Relaxed structures: Pbam PbZrO3(001) on I41/amd BaCu2O2(001)

1 cell of PbZrO3(001) on 2 of BaCu2O2(001), with [100] along [100]; the film is strained by −3.2% and −3.5% in the plane and +2.8% along its normal. The learned potential PET-MAD placed the film on the substrate, for up to three pairs of terminations. DFT then relaxed up to 6 Å on each side of the interface, with the rest of the substrate held and the rest of the film rigid, and the same atoms of each slab alone.

The interface (16 Ba, 32 Cu, 104 O, 24 Pb and 24 Zr atoms), relaxed in r2SCAN+rVV10:
200
Lattice="5.6927 0 0 0 11.3854 0 0 0 57.6" pbc="T T F"
Ba 2.846 5.625 7.142
Ba 2.846 11.318 7.142
O 5.657 0.018 7.178
Cu 5.679 1.821 7.207
O 5.657 5.711 7.178
Cu 5.679 7.514 7.207
O 2.84 2.892 7.558
O 2.84 8.584 7.558
Cu 1.48 2.893 8.75
Cu 4.196 2.895 8.757
Cu 1.48 8.586 8.75
Cu 4.196 8.588 8.757
Ba 5.687 0.007 9.781
O 5.687 2.953 9.819
Ba 5.687 5.7 9.781
O 5.687 8.646 9.819
O 2.843 0.006 9.86
O 2.843 5.698 9.86
Cu 2.845 1.444 11.018
Cu 2.845 4.246 11.005
Cu 2.845 7.136 11.018
Cu 2.845 9.939 11.005
O 2.846 2.846 12.218
O 2.846 8.539 12.218
Ba 0 2.846 12.321
Ba 0 8.539 12.321
O 0 0 12.425
O 0 5.693 12.425
Cu 1.423 0 13.575
Cu 4.269 0 13.575
Cu 1.423 5.693 13.575
Cu 4.269 5.693 13.575
O 2.846 0 14.725
O 2.846 5.693 14.725
Ba 2.846 2.846 14.828
Ba 2.846 8.539 14.828
O 0 2.846 14.932
O 0 8.539 14.932
Cu 0 1.423 16.082
Cu 0 4.269 16.082
Cu 0 7.116 16.082
Cu 0 9.962 16.082
O 0 0 17.231
O 0 5.693 17.231
Ba 2.846 0 17.335
Ba 2.846 5.693 17.335
O 2.846 2.846 17.439
O 2.846 8.539 17.439
Cu 1.423 2.846 18.588
Cu 4.269 2.846 18.588
Cu 1.423 8.539 18.588
Cu 4.269 8.539 18.588
O 0 2.846 19.738
O 0 8.539 19.738
Ba 0 0 19.842
Ba 0 5.693 19.842
O 2.846 0 19.945
O 2.846 5.693 19.945
Cu 2.837 1.421 21.089
Cu 2.836 4.277 21.096
Cu 2.837 7.115 21.086
Cu 2.834 9.972 21.098
O 2.833 2.847 22.222
O 2.832 8.538 22.221
O 0.051 0.084 22.435
Ba 5.66 2.843 22.376
O 0.057 5.781 22.437
Ba 5.652 8.535 22.374
Cu 1.53 5.603 23.515
Cu 1.53 11.3 23.508
Cu 4.34 5.625 23.591
Cu 4.329 11.317 23.587
O 2.924 5.459 24.745
O 2.916 11.166 24.753
Ba 2.756 2.654 24.853
Ba 2.732 8.372 24.854
O 5.606 3.103 24.962
O 5.552 8.814 24.963
Cu 0.131 5.015 25.504
Cu 0.122 10.701 25.495
O 0.929 0.769 26.539
O 0.947 6.472 26.588
O 3.791 7.241 26.909
O 3.829 1.53 26.977
Zr 5.617 2.537 26.956
Zr 2.791 5.473 26.997
Zr 5.603 8.238 26.957
Zr 2.764 11.179 27.016
O 1.693 3.691 27.146
O 4.457 4.306 27.225
O 1.608 9.411 27.188
O 4.34 9.936 27.277
Pb 2.909 8.318 29.01
O 2.481 0.128 29.053
O 0.207 2.302 29.078
Pb 2.727 2.642 29.076
Pb 5.642 5.428 29.083
O 2.766 5.767 29.055
O 5.5 7.918 29.087
Pb 0.009 11.181 29.148
O 4.444 4.261 30.881
O 4.042 9.624 30.879
O 1.155 9.911 30.916
O 1.583 3.875 30.972
Zr 5.63 2.654 31.198
Zr 2.777 5.47 31.203
Zr 5.638 8.319 31.189
Zr 2.781 11.15 31.206
O 4.229 1.186 31.26
O 1.341 6.876 31.414
O 1.357 1.209 31.647
O 4.195 6.906 31.648
Pb 2.599 2.59 33.29
O 0.025 3.002 33.291
O 2.864 5.109 33.291
Pb 5.448 5.525 33.292
Pb 2.958 8.286 33.289
O 5.533 8.691 33.291
O 2.692 10.806 33.291
Pb 0.11 11.212 33.287
O 1.351 1.205 34.936
O 4.192 6.909 34.937
O 4.199 1.214 35.236
O 1.342 6.889 35.229
Zr 5.621 2.639 35.389
Zr 2.774 5.472 35.388
Zr 5.63 8.331 35.39
Zr 2.784 11.166 35.388
O 1.59 3.871 35.678
O 4.435 4.239 35.676
O 3.976 9.574 35.679
O 1.131 9.922 35.679
O 2.498 0.142 37.505
O 0.211 2.277 37.505
Pb 2.643 2.649 37.504
Pb 5.49 5.464 37.503
O 3.058 5.835 37.504
O 5.345 7.968 37.503
Pb 2.915 8.341 37.501
Pb 0.072 11.157 37.503
O 1.591 3.871 39.335
O 4.435 4.238 39.332
O 3.969 9.566 39.33
O 1.122 9.93 39.337
Zr 5.621 2.639 39.618
Zr 2.775 5.472 39.619
Zr 5.629 8.33 39.617
Zr 2.785 11.166 39.616
O 4.205 1.208 39.782
O 1.346 6.893 39.775
O 1.357 1.209 40.073
O 4.195 6.906 40.074
Pb 2.599 2.59 41.716
O 0.025 3.002 41.717
O 2.864 5.109 41.717
Pb 5.448 5.525 41.718
Pb 2.958 8.286 41.716
O 5.533 8.691 41.717
O 2.692 10.806 41.717
Pb 0.11 11.212 41.713
O 1.351 1.205 43.362
O 4.192 6.909 43.363
O 4.199 1.214 43.662
O 1.342 6.889 43.655
Zr 5.621 2.639 43.815
Zr 2.774 5.472 43.814
Zr 5.63 8.331 43.816
Zr 2.784 11.166 43.814
O 1.59 3.871 44.104
O 4.435 4.239 44.102
O 3.976 9.574 44.105
O 1.131 9.922 44.105
O 2.493 0.255 45.897
Pb 2.672 2.681 45.934
Pb 5.518 5.433 45.933
O 5.341 7.856 45.896
Pb 2.904 8.342 45.913
Pb 0.061 11.162 45.915
O 0.185 2.396 45.989
O 3.029 5.713 45.987
O 1.341 9.656 47.423
O 4.184 9.835 47.42
O 1.782 3.651 47.976
O 4.627 4.457 47.975
Zr 5.608 8.348 47.964
Zr 2.763 11.149 47.966
Zr 5.569 2.576 48.087
Zr 2.722 5.536 48.086
O 3.848 1.491 48.246
O 0.998 6.618 48.241
O 0.968 0.826 48.507
O 3.812 7.284 48.51
O 5.46 9.063 49.935
O 2.61 10.434 49.936
Pb 2.474 2.839 50.118
O 0.129 3.091 50.099
O 2.973 5.022 50.098
Pb 5.32 5.274 50.114
Pb 3.366 8.403 50.467
Pb 0.518 11.095 50.466

The strained slab of Pbam PbZrO3(001) alone (72 O, 24 Pb and 24 Zr atoms), relaxed in r2SCAN+rVV10:
120
Lattice="5.6927 0 0 0 11.3854 0 0 0 38.4" pbc="T T F"
O 1.246 1.101 7.151
O 4.081 7.002 7.154
O 4.098 1.304 7.786
Zr 0.031 2.534 7.846
Zr 2.879 5.558 7.847
O 1.24 6.775 7.787
Zr 5.512 8.206 7.877
Zr 2.664 11.271 7.876
O 1.625 3.903 7.967
O 4.473 4.191 7.953
O 1.194 9.746 8.082
O 4.041 9.731 8.098
Pb 2.825 2.727 9.727
Pb 5.678 5.366 9.72
O 2.471 0.198 9.843
O 0.216 2.295 9.825
O 3.063 5.795 9.825
O 5.319 7.892 9.844
Pb 2.753 8.425 9.759
Pb 5.592 11.055 9.76
O 3.993 9.601 11.585
O 1.146 9.876 11.594
O 1.614 3.852 11.674
O 4.458 4.238 11.683
Zr 5.639 2.638 11.953
Zr 2.793 5.455 11.954
Zr 5.604 8.306 11.956
Zr 2.758 11.17 11.956
O 4.211 1.192 12.076
O 1.353 6.89 12.081
O 1.35 1.199 12.406
O 4.188 6.897 12.407
Pb 2.592 2.58 14.049
O 2.857 5.099 14.05
Pb 2.951 8.277 14.049
O 5.526 8.682 14.05
O 2.685 10.797 14.05
Pb 0.103 11.202 14.046
O 0.018 2.993 14.05
Pb 5.441 5.515 14.051
O 1.345 1.195 15.695
O 4.186 6.899 15.696
O 4.192 1.204 15.995
O 1.335 6.879 15.988
Zr 5.614 2.629 16.148
Zr 2.767 5.462 16.147
Zr 5.623 8.321 16.149
Zr 2.777 11.156 16.147
O 1.583 3.862 16.437
O 4.428 4.229 16.435
O 3.969 9.564 16.438
O 1.124 9.912 16.439
O 2.491 0.133 18.264
O 0.204 2.267 18.264
Pb 2.636 2.64 18.262
Pb 5.483 5.454 18.262
O 3.051 5.825 18.263
O 5.338 7.958 18.262
Pb 2.908 8.332 18.26
Pb 0.065 11.147 18.262
O 1.584 3.861 20.094
O 4.428 4.228 20.091
O 3.962 9.556 20.089
O 1.115 9.92 20.096
Zr 5.614 2.63 20.377
Zr 2.768 5.463 20.378
Zr 5.622 8.32 20.376
Zr 2.778 11.157 20.375
O 4.198 1.198 20.541
O 1.339 6.883 20.534
O 1.35 1.199 20.832
O 4.188 6.897 20.833
Pb 2.592 2.58 22.475
O 0.018 2.993 22.476
O 2.857 5.099 22.476
Pb 5.441 5.515 22.477
Pb 2.951 8.277 22.475
O 5.526 8.682 22.476
O 2.685 10.797 22.476
Pb 0.103 11.202 22.472
O 1.345 1.195 24.121
O 4.186 6.899 24.122
O 4.192 1.204 24.421
O 1.335 6.879 24.414
Zr 5.614 2.629 24.574
Zr 2.767 5.462 24.573
Zr 5.623 8.321 24.575
Zr 2.777 11.156 24.573
O 1.583 3.862 24.863
O 4.428 4.229 24.861
O 3.969 9.564 24.864
O 1.124 9.912 24.865
O 2.486 0.245 26.656
O 0.178 2.386 26.748
Pb 2.665 2.672 26.693
Pb 5.511 5.423 26.692
O 3.022 5.703 26.746
O 5.334 7.846 26.655
Pb 2.897 8.332 26.672
Pb 0.054 11.153 26.674
O 1.334 9.646 28.182
O 4.177 9.825 28.179
O 1.775 3.641 28.735
O 4.62 4.448 28.734
Zr 5.601 8.338 28.723
Zr 2.756 11.139 28.725
Zr 5.562 2.567 28.846
Zr 2.715 5.527 28.845
O 3.841 1.482 29.005
O 0.991 6.608 29
O 0.961 0.816 29.266
O 3.805 7.274 29.269
O 5.453 9.053 30.694
O 2.603 10.425 30.695
Pb 2.467 2.83 30.877
O 0.122 3.082 30.858
O 2.966 5.013 30.857
Pb 5.313 5.264 30.873
Pb 3.359 8.394 31.226
Pb 0.511 11.086 31.225

The interface (16 Ba, 32 Cu, 104 O, 24 Pb and 24 Zr atoms), relaxed in r2SCAN+rVV10:
200
Lattice="5.6927 0 0 0 11.3854 0 0 0 57.6" pbc="T T F"
Ba 2.846 5.625 7.228
Ba 2.846 11.318 7.228
O 5.657 0.018 7.264
Cu 5.679 1.821 7.293
O 5.657 5.711 7.264
Cu 5.679 7.514 7.293
O 2.84 2.892 7.644
O 2.84 8.584 7.644
Cu 1.48 2.893 8.837
Cu 4.196 2.895 8.843
Cu 1.48 8.586 8.837
Cu 4.196 8.588 8.843
O 2.843 0.006 9.946
Ba 5.687 0.007 9.867
O 5.687 2.953 9.905
O 2.843 5.698 9.946
Ba 5.687 5.7 9.867
O 5.687 8.646 9.905
Cu 2.845 1.444 11.104
Cu 2.845 4.246 11.092
Cu 2.845 7.136 11.104
Cu 2.845 9.939 11.092
O 2.846 2.846 12.304
O 2.846 8.539 12.304
Ba 0 2.846 12.408
Ba 0 8.539 12.408
O 0 0 12.511
O 0 5.693 12.511
Cu 1.423 0 13.661
Cu 4.269 0 13.661
Cu 1.423 5.693 13.661
Cu 4.269 5.693 13.661
O 2.846 0 14.811
O 2.846 5.693 14.811
Ba 2.846 2.846 14.914
Ba 2.846 8.539 14.914
O 0 2.846 15.018
O 0 8.539 15.018
Cu 0 1.423 16.168
Cu 0 4.269 16.168
Cu 0 7.116 16.168
Cu 0 9.962 16.168
O 0 0 17.317
O 0 5.693 17.317
Ba 2.846 0 17.421
Ba 2.846 5.693 17.421
O 2.846 2.846 17.525
O 2.846 8.539 17.525
Cu 1.423 2.846 18.674
Cu 4.269 2.846 18.674
Cu 1.423 8.539 18.674
Cu 4.269 8.539 18.674
O 0 2.846 19.824
O 0 8.539 19.824
Ba 0 0 19.928
Ba 0 5.693 19.928
O 2.846 0 20.031
O 2.846 5.693 20.031
Cu 2.853 1.42 21.177
Cu 2.852 4.279 21.185
Cu 2.854 7.114 21.173
Cu 2.852 9.971 21.183
O 2.865 2.847 22.312
O 2.866 8.539 22.306
O 0.09 0.09 22.517
Ba 5.689 2.845 22.462
O 0.092 5.782 22.521
Ba 5.69 8.537 22.46
Cu 1.571 5.612 23.596
Cu 1.568 11.303 23.591
Cu 4.378 5.629 23.679
Cu 4.371 11.323 23.67
O 2.961 5.477 24.836
O 2.957 11.164 24.83
Ba 2.787 2.68 24.95
Ba 2.786 8.363 24.936
O 5.662 3.122 25.046
O 5.605 8.813 25.044
Cu 0.175 5.019 25.59
Cu 0.164 10.714 25.579
O 0.981 0.785 26.642
O 0.989 6.473 26.641
O 3.862 1.532 27.023
Zr 5.647 2.559 27.048
O 3.852 7.249 27.033
Zr 5.664 8.232 27.035
Zr 2.838 5.492 27.092
Zr 2.814 11.178 27.078
O 1.69 9.403 27.241
O 1.699 3.709 27.302
O 4.431 4.275 27.294
O 4.448 9.984 27.343
O 2.648 0.097 29.141
Pb 2.834 2.648 29.136
O 2.64 5.826 29.15
Pb 2.929 8.347 29.147
Pb 0.022 11.135 29.138
O 0.06 2.257 29.167
O 0.008 7.983 29.17
Pb 0.124 5.483 29.26
O 1.579 3.887 30.903
O 4.446 9.958 30.868
O 4.443 4.29 31.097
O 1.59 9.53 31.175
Zr 5.667 2.631 31.258
Zr 2.804 5.475 31.299
Zr 5.647 8.34 31.274
Zr 2.812 11.165 31.275
O 1.026 6.595 31.471
O 3.892 7.192 31.47
O 1.359 1.139 31.625
O 4.197 1.284 31.576
Pb 2.636 2.616 33.374
O 0.204 2.988 33.375
O 2.491 5.123 33.375
Pb 0.065 5.494 33.373
Pb 2.908 8.309 33.372
O 5.338 8.683 33.374
O 3.051 10.815 33.374
Pb 5.483 11.186 33.373
O 4.428 1.027 35.202
O 1.584 1.394 35.205
O 1.115 6.721 35.207
O 3.962 7.084 35.201
Zr 5.614 2.626 35.488
Zr 2.778 5.484 35.486
Zr 5.622 8.32 35.488
Zr 2.768 11.178 35.489
O 1.339 9.757 35.645
O 4.198 4.057 35.652
O 1.35 4.056 35.943
O 4.188 9.744 35.944
O 2.858 0.156 37.587
O 0.018 2.263 37.587
Pb 2.593 2.675 37.587
Pb 0.103 5.438 37.584
O 2.685 5.844 37.587
O 5.526 7.959 37.587
Pb 2.951 8.364 37.586
Pb 5.441 11.125 37.588
O 1.345 4.06 39.232
O 4.186 9.742 39.234
O 4.192 4.051 39.532
O 1.335 9.762 39.525
Zr 5.614 2.626 39.685
Zr 2.778 5.484 39.684
Zr 5.623 8.32 39.686
Zr 2.767 11.178 39.685
O 4.428 1.026 39.972
O 1.583 1.394 39.974
O 1.124 6.729 39.976
O 3.969 7.077 39.975
Pb 2.636 2.616 41.8
O 0.204 2.988 41.801
O 2.491 5.123 41.801
Pb 0.065 5.494 41.799
Pb 2.908 8.309 41.798
O 5.338 8.683 41.8
O 3.051 10.815 41.8
Pb 5.483 11.186 41.799
O 4.428 1.027 43.628
O 1.584 1.394 43.631
O 1.115 6.721 43.633
O 3.962 7.084 43.627
Zr 5.614 2.626 43.914
Zr 2.778 5.484 43.912
Zr 5.622 8.32 43.913
Zr 2.768 11.178 43.915
O 4.198 4.057 44.078
O 1.339 9.757 44.071
O 1.35 4.056 44.369
O 4.188 9.744 44.37
O 2.814 0.178 46.01
O 5.673 2.243 46.01
Pb 2.62 2.686 45.995
Pb 0.062 5.42 45.988
O 2.74 5.865 46.01
O 5.568 7.937 46.01
Pb 2.917 8.375 45.988
Pb 5.47 11.112 45.999
O 1.343 4.063 47.492
O 4.181 9.741 47.495
O 4.199 4.058 48.004
O 1.331 9.768 48.001
Zr 5.645 2.626 48.108
Zr 2.747 5.484 48.105
Zr 5.591 8.32 48.106
Zr 2.795 11.179 48.108
O 4.639 0.872 48.452
O 1.794 1.552 48.46
O 0.925 6.583 48.463
O 3.769 7.225 48.467
O 0.259 3.157 50.125
O 2.425 4.942 50.12
O 5.278 8.857 50.122
O 3.113 10.643 50.121
Pb 2.447 2.697 50.38
Pb 0.237 5.414 50.359
Pb 3.091 8.389 50.369
Pb 5.303 11.107 50.366

The strained slab of Pbam PbZrO3(001) alone (72 O, 24 Pb and 24 Zr atoms), relaxed in r2SCAN+rVV10:
120
Lattice="5.6927 0 0 0 11.3854 0 0 0 38.4" pbc="T T F"
O 1.443 1.303 7.244
O 4.086 6.976 7.27
O 4.304 1.014 7.84
O 1.219 6.714 7.846
O 1.185 9.753 7.832
Zr 5.665 2.489 7.927
O 4.346 4.057 7.874
Zr 2.894 5.528 7.934
Zr 5.546 8.211 7.916
Zr 2.625 11.238 7.923
O 4.016 9.656 8.227
O 1.488 3.971 8.264
Pb 0.088 5.363 9.708
Pb 2.8 8.427 9.813
Pb 5.43 11.058 9.807
O 2.492 0.074 9.904
O 0.127 2.209 9.914
Pb 2.677 2.72 9.92
O 3.018 5.799 9.91
O 5.421 7.96 9.905
O 1.356 4.06 11.493
O 4.001 9.61 11.532
O 4.165 3.965 11.913
O 1.154 9.874 11.932
Zr 5.646 2.604 12.027
Zr 2.792 5.471 12.027
Zr 5.573 8.301 12.013
Zr 2.734 11.147 12.039
O 4.479 0.94 12.158
O 1.193 6.786 12.24
O 1.645 1.434 12.348
O 4.05 6.971 12.455
Pb 2.643 2.614 14.117
O 0.212 2.987 14.118
O 2.498 5.122 14.119
Pb 0.072 5.492 14.117
Pb 2.915 8.308 14.115
O 5.345 8.681 14.117
O 3.058 10.814 14.118
Pb 5.49 11.185 14.117
O 4.435 1.026 15.945
O 1.591 1.393 15.948
O 3.969 7.083 15.944
O 1.123 6.72 15.95
Zr 5.621 2.625 16.232
Zr 2.785 5.483 16.23
Zr 5.63 8.319 16.231
Zr 2.775 11.177 16.233
O 4.205 4.056 16.395
O 1.346 9.756 16.389
O 1.357 4.055 16.687
O 4.195 9.743 16.688
O 2.865 0.155 18.331
O 0.025 2.261 18.331
Pb 2.6 2.674 18.33
Pb 0.11 5.437 18.327
O 2.692 5.843 18.33
O 5.533 7.958 18.331
Pb 2.958 8.363 18.329
Pb 5.449 11.124 18.332
O 1.352 4.059 19.976
O 4.193 9.74 19.977
O 4.199 4.05 20.276
O 1.343 9.76 20.269
Zr 5.622 2.625 20.428
Zr 2.785 5.483 20.427
Zr 5.63 8.318 20.43
Zr 2.774 11.177 20.428
O 4.436 1.025 20.715
O 1.59 1.393 20.718
O 1.131 6.728 20.719
O 3.976 7.075 20.719
Pb 2.643 2.614 22.543
O 0.212 2.987 22.544
O 2.498 5.122 22.545
Pb 0.072 5.492 22.543
Pb 2.915 8.308 22.541
O 5.345 8.681 22.543
O 3.058 10.814 22.543
Pb 5.49 11.185 22.543
O 4.435 1.026 24.371
O 1.591 1.393 24.375
O 1.123 6.72 24.376
O 3.969 7.083 24.37
Zr 5.621 2.625 24.658
Zr 2.785 5.483 24.656
Zr 5.63 8.319 24.657
Zr 2.775 11.177 24.658
O 4.205 4.056 24.821
O 1.346 9.756 24.815
O 1.357 4.055 25.113
O 4.195 9.743 25.113
Pb 2.627 2.684 26.738
Pb 0.069 5.418 26.731
Pb 2.924 8.374 26.731
Pb 5.477 11.111 26.743
O 2.821 0.177 26.753
O 5.68 2.241 26.754
O 2.747 5.864 26.753
O 5.575 7.936 26.753
O 1.35 4.062 28.236
O 4.188 9.74 28.239
O 4.206 4.056 28.747
O 1.338 9.767 28.744
Zr 2.754 5.483 28.848
Zr 5.598 8.319 28.85
Zr 5.652 2.625 28.852
Zr 2.802 11.178 28.851
O 4.646 0.871 29.196
O 1.801 1.551 29.203
O 0.932 6.582 29.206
O 3.776 7.224 29.21
O 0.266 3.156 30.868
O 2.432 4.941 30.864
O 5.285 8.855 30.866
O 3.12 10.642 30.865
Pb 2.454 2.696 31.124
Pb 0.244 5.412 31.102
Pb 3.099 8.388 31.113
Pb 5.31 11.106 31.11

The interface (16 Ba, 32 Cu, 104 O, 24 Pb and 24 Zr atoms), relaxed in r2SCAN+rVV10:
200
Lattice="5.6927 0 0 0 11.3854 0 0 0 57.6" pbc="T T F"
O 5.657 0.018 7.034
Ba 2.846 5.625 6.998
O 5.657 5.711 7.034
Ba 2.846 11.318 6.998
Cu 5.679 1.821 7.063
Cu 5.679 7.514 7.063
O 2.84 2.892 7.414
O 2.84 8.584 7.414
Cu 1.48 2.893 8.607
Cu 4.196 2.895 8.613
Cu 1.48 8.586 8.607
Cu 4.196 8.588 8.613
Ba 5.687 0.007 9.638
Ba 5.687 5.7 9.638
O 2.843 0.006 9.716
O 5.687 2.953 9.675
O 2.843 5.698 9.716
O 5.687 8.646 9.675
Cu 2.845 1.444 10.874
Cu 2.845 4.246 10.862
Cu 2.845 7.136 10.874
Cu 2.845 9.939 10.862
O 2.846 2.846 12.074
O 2.846 8.539 12.074
Ba 0 2.846 12.178
Ba 0 8.539 12.178
O 0 0 12.281
O 0 5.693 12.281
Cu 1.423 0 13.431
Cu 4.269 0 13.431
Cu 1.423 5.693 13.431
Cu 4.269 5.693 13.431
O 2.846 0 14.581
O 2.846 5.693 14.581
Ba 2.846 2.846 14.685
Ba 2.846 8.539 14.685
O 0 2.846 14.788
O 0 8.539 14.788
Cu 0 1.423 15.938
Cu 0 4.269 15.938
Cu 0 7.116 15.938
Cu 0 9.962 15.938
O 0 0 17.088
O 0 5.693 17.088
Ba 2.846 0 17.191
Ba 2.846 5.693 17.191
O 2.846 2.846 17.295
O 2.846 8.539 17.295
Cu 1.423 2.846 18.445
Cu 4.269 2.846 18.445
Cu 1.423 8.539 18.445
Cu 4.269 8.539 18.445
O 0 2.846 19.594
O 0 8.539 19.594
Ba 0 0 19.698
Ba 0 5.693 19.698
O 2.846 0 19.802
O 2.846 5.693 19.802
Cu 2.851 1.428 20.937
Cu 2.854 4.27 20.945
Cu 2.837 7.12 20.936
Cu 2.833 9.963 20.944
O 2.855 2.846 22.085
O 2.827 8.538 22.084
Ba 0.029 2.842 22.215
Ba 5.653 8.534 22.214
O 5.635 0.016 22.306
O 0.044 5.708 22.312
Cu 4.218 11.366 23.45
Cu 1.459 5.673 23.458
Cu 4.33 5.691 23.464
Cu 1.348 11.384 23.458
O 2.78 0.025 24.575
O 2.897 5.717 24.584
Ba 2.953 2.78 24.707
Ba 2.724 8.479 24.704
O 0.349 3.062 24.763
O 5.324 8.757 24.755
Cu 0.038 4.679 25.598
Cu 5.633 10.373 25.594
Pb 0.116 2.292 27.099
Pb 2.919 5.462 27.103
O 5.271 5.64 27.128
Pb 5.561 7.982 27.094
Pb 2.755 11.151 27.106
O 0.394 11.325 27.13
O 2.43 2.006 27.177
O 3.24 7.708 27.178
O 1.098 3.6 28.946
O 4.603 9.26 28.969
O 3.939 4.081 29.057
O 1.758 9.805 29.071
O 4.135 0.877 29.215
O 1.496 6.61 29.218
Zr 2.799 2.447 29.258
Zr 5.662 5.225 29.274
Zr 2.867 8.143 29.254
Zr 0.004 10.918 29.269
O 1.339 1.029 29.779
O 4.293 6.696 29.782
O 0.003 4.903 31.348
Pb 2.965 5.306 31.327
O 5.664 10.594 31.347
Pb 2.695 10.994 31.319
Pb 0.169 2.366 31.387
O 2.719 2.789 31.355
Pb 5.49 8.064 31.373
O 2.947 8.486 31.356
O 1.399 0.994 32.998
O 4.251 6.675 32.997
O 4.241 0.974 33.29
O 1.405 6.684 33.297
Zr 5.684 5.251 33.449
Zr 2.828 8.109 33.45
Zr 5.673 10.942 33.449
Zr 2.836 2.416 33.451
O 1.183 3.659 33.74
O 4.03 4.006 33.741
O 4.489 9.342 33.739
O 1.642 9.709 33.737
O 2.551 2.053 35.564
Pb 0.121 2.426 35.562
Pb 2.971 5.242 35.564
O 5.397 5.613 35.566
O 3.111 7.747 35.566
Pb 5.542 8.12 35.564
Pb 2.696 10.934 35.564
O 0.265 11.305 35.565
O 1.175 3.651 37.391
O 4.021 4.015 37.398
O 4.49 9.341 37.396
O 1.641 9.708 37.393
Zr 2.836 2.415 37.678
Zr 5.684 5.252 37.677
Zr 2.827 8.109 37.679
Zr 5.674 10.943 37.68
O 4.245 0.978 37.836
O 1.411 6.678 37.843
O 1.401 0.991 38.135
O 4.256 6.679 38.134
Pb 0.164 2.371 39.776
O 2.739 2.776 39.778
O 5.591 4.891 39.778
Pb 3.009 5.297 39.774
Pb 5.498 8.06 39.777
O 2.924 8.473 39.778
O 0.071 10.579 39.778
Pb 2.655 10.995 39.779
O 1.399 0.994 41.424
O 4.251 6.675 41.423
O 4.241 0.974 41.716
O 1.405 6.684 41.723
Zr 2.836 2.416 41.877
Zr 5.684 5.251 41.875
Zr 2.828 8.109 41.876
Zr 5.673 10.942 41.875
O 1.183 3.659 42.166
O 4.03 4.006 42.166
O 4.489 9.342 42.165
O 1.642 9.709 42.163
O 2.551 2.053 43.99
Pb 0.121 2.426 43.988
Pb 2.971 5.242 43.99
O 5.397 5.613 43.992
O 3.111 7.747 43.992
Pb 5.542 8.12 43.99
Pb 2.696 10.934 43.99
O 0.265 11.305 43.991
O 1.175 3.651 45.817
O 4.021 4.015 45.824
O 4.49 9.341 45.822
O 1.641 9.708 45.819
Zr 2.83 2.417 46.096
Zr 5.679 5.249 46.095
Zr 2.832 8.115 46.095
Zr 5.679 10.942 46.098
O 4.25 0.983 46.181
O 1.417 6.673 46.192
O 4.257 6.679 46.646
O 1.404 0.99 46.651
O 2.89 2.745 48.207
O 0.043 4.921 48.205
O 2.778 8.43 48.208
O 5.62 10.613 48.207
Pb 0.131 2.293 48.312
Pb 2.97 5.384 48.293
Pb 5.526 7.985 48.317
Pb 2.686 11.076 48.326
O 1.403 0.991 49.816
O 4.247 6.669 49.811
Zr 2.891 2.516 50.196
Zr 0.039 5.156 50.195
Zr 2.772 8.199 50.196
Zr 5.619 10.847 50.194
O 4.242 0.973 50.318
O 1.4 6.684 50.333
O 1.253 3.636 50.58
O 4.106 4.023 50.604
O 4.42 9.314 50.58
O 1.575 9.733 50.578

The strained slab of Pbam PbZrO3(001) alone (72 O, 24 Pb and 24 Zr atoms), relaxed in r2SCAN+rVV10:
120
Lattice="5.6927 0 0 0 11.3854 0 0 0 38.4" pbc="T T F"
Pb 0.291 2.334 7.41
Pb 3.132 5.323 7.418
Pb 5.359 8.03 7.404
Pb 2.523 11.017 7.418
O 0.325 0.09 7.657
O 2.486 1.877 7.655
O 5.329 5.787 7.657
O 3.164 7.571 7.655
O 0.949 3.486 9.314
O 3.796 4.17 9.32
O 4.71 9.173 9.315
O 1.862 9.867 9.323
Zr 2.795 2.41 9.666
Zr 5.643 5.248 9.665
Zr 2.859 8.103 9.665
Zr 0.011 10.939 9.665
O 4.24 0.972 9.753
O 1.411 6.669 9.757
O 1.397 0.985 10.26
O 4.251 6.674 10.261
Pb 0.123 2.35 11.781
O 2.771 2.799 11.757
O 5.63 4.86 11.757
Pb 2.963 5.309 11.778
Pb 5.529 8.043 11.781
O 2.886 8.493 11.757
O 0.028 10.55 11.757
Pb 2.687 11.001 11.779
O 1.396 0.989 13.405
O 4.247 6.671 13.403
O 4.238 0.969 13.697
O 1.402 6.68 13.704
Zr 2.833 2.411 13.858
Zr 5.68 5.247 13.855
Zr 2.824 8.105 13.856
Zr 5.67 10.938 13.856
O 1.179 3.654 14.146
O 4.026 4.002 14.147
O 4.486 9.337 14.145
O 1.638 9.704 14.143
O 2.548 2.048 15.971
Pb 0.118 2.422 15.969
Pb 2.968 5.237 15.97
O 5.394 5.608 15.973
O 3.107 7.743 15.972
Pb 5.538 8.115 15.971
Pb 2.693 10.93 15.971
O 0.261 11.301 15.971
O 1.172 3.647 17.798
O 4.018 4.01 17.804
O 4.486 9.337 17.802
O 1.638 9.704 17.799
Zr 2.833 2.41 18.085
Zr 5.681 5.247 18.084
Zr 2.824 8.105 18.086
Zr 5.671 10.938 18.086
O 4.242 0.974 18.242
O 1.408 6.674 18.249
O 1.398 0.987 18.541
O 4.252 6.675 18.541
Pb 0.161 2.367 20.183
O 2.736 2.772 20.185
O 5.588 4.887 20.184
Pb 3.006 5.293 20.181
Pb 5.495 8.056 20.184
O 2.921 8.468 20.185
O 0.068 10.575 20.185
Pb 2.651 10.991 20.186
O 1.396 0.989 21.831
O 4.247 6.671 21.829
O 4.238 0.969 22.123
O 1.402 6.68 22.129
Zr 2.833 2.411 22.284
Zr 5.68 5.247 22.281
Zr 2.824 8.105 22.282
Zr 5.67 10.938 22.282
O 1.179 3.654 22.572
O 4.026 4.002 22.573
O 4.486 9.337 22.571
O 1.638 9.704 22.569
O 2.548 2.048 24.397
Pb 0.118 2.422 24.395
Pb 2.968 5.237 24.396
O 5.394 5.608 24.399
O 3.107 7.743 24.398
Pb 5.538 8.115 24.397
Pb 2.693 10.93 24.397
O 0.261 11.301 24.397
O 1.172 3.647 26.224
O 4.018 4.01 26.23
O 4.486 9.337 26.228
O 1.638 9.704 26.225
Zr 2.827 2.412 26.503
Zr 5.675 5.244 26.502
Zr 2.829 8.11 26.502
Zr 5.676 10.938 26.504
O 4.247 0.979 26.588
O 1.413 6.669 26.599
O 1.401 0.985 27.057
O 4.253 6.675 27.052
O 2.887 2.74 28.613
O 0.039 4.916 28.612
O 2.775 8.425 28.614
O 5.616 10.609 28.614
Pb 0.128 2.289 28.719
Pb 2.967 5.38 28.7
Pb 5.523 7.98 28.723
Pb 2.683 11.071 28.732
O 1.399 0.987 30.223
O 4.244 6.665 30.217
Zr 2.888 2.512 30.603
Zr 0.036 5.152 30.601
Zr 2.768 8.194 30.603
Zr 5.616 10.842 30.601
O 4.238 0.968 30.724
O 1.397 6.68 30.739
O 1.25 3.632 30.986
O 4.103 4.019 31.011
O 4.417 9.309 30.986
O 1.572 9.729 30.984
